Relaxed surfaces of SrHfP2 (R-3m)

Miller indices refer to the conventional cell with roughly a = 3.9 Å, c = 20.7 Å. A slab's termination, or an adsorbate's site, needn't be the most stable one. Unless it was free, the lattice is the bulk crystal's, which may come from another functional.

A (10-14) slab (3 Hf, 6 P and 3 Sr atoms), relaxed in RPBE:
12
Lattice="3.9451 0 0 0 8.2991 0 0 0 21.4321" pbc="T T F"
Sr 1.973 2.637 7.671
P 0 5.053 7.687
P 0 0.296 8.01
Hf 1.973 6.771 8.187
Hf 0 0.399 10.716
P 1.973 2.232 10.708
Sr 0 4.548 10.716
P 1.973 6.865 10.724
Hf 1.973 2.325 13.245
P 0 0.502 13.422
P 0 4.043 13.745
Sr 1.973 6.46 13.761

A (10-14) slab with H added as an adsorbate (1 H, 6 Hf, 12 P and 6 Sr atoms), relaxed in RPBE with the first 14 atoms held:
25
Lattice="7.8902 0 0 0 8.2991 0 0 0 21.4321" pbc="T T F"
Sr 1.973 2.637 6.421
Sr 5.918 2.637 6.421
P 0 5.053 6.437
P 3.945 5.053 6.437
P 0 0.296 6.76
P 3.945 0.296 6.76
Hf 1.973 6.771 6.937
Hf 5.918 6.771 6.937
Hf 0 0.399 9.466
Hf 3.945 0.399 9.466
Sr 0 4.548 9.466
Sr 3.945 4.548 9.466
P 1.973 6.865 9.474
P 5.918 6.865 9.474
P 1.969 2.248 9.467
P 5.921 2.248 9.467
Hf 2.066 2.248 11.971
Hf 5.826 2.248 11.972
P 0 0.535 12.219
P 3.946 0.464 12.214
P 0.001 4.048 12.548
P 3.945 4.034 12.52
Sr 1.986 6.504 12.467
Sr 5.904 6.503 12.468
H 0 4.151 13.981

A (10-14) slab with H added as an adsorbate (1 H, 6 Hf, 12 P and 6 Sr atoms), relaxed in RPBE with the first 14 atoms held:
25
Lattice="7.8902 0 0 0 8.2991 0 0 0 21.4321" pbc="T T F"
Sr 1.973 2.637 6.421
Sr 5.918 2.637 6.421
P 0 5.053 6.437
P 3.945 5.053 6.437
P 0 0.296 6.76
P 3.945 0.296 6.76
Hf 1.973 6.771 6.937
Hf 5.918 6.771 6.937
Hf 0 0.399 9.466
Hf 3.945 0.399 9.466
Sr 0 4.548 9.466
Sr 3.945 4.548 9.466
P 1.973 6.865 9.474
P 5.918 6.865 9.474
P 1.965 2.235 9.459
P 5.92 2.237 9.477
Hf 5.831 2.344 11.998
Hf 2.023 2.366 11.978
P 7.723 0.419 12.245
P 3.908 0.49 12.211
P 7.854 3.977 12.536
P 3.892 4.064 12.501
Sr 1.925 6.422 12.475
Sr 5.847 6.371 12.523
H 1.004 0.777 13.109
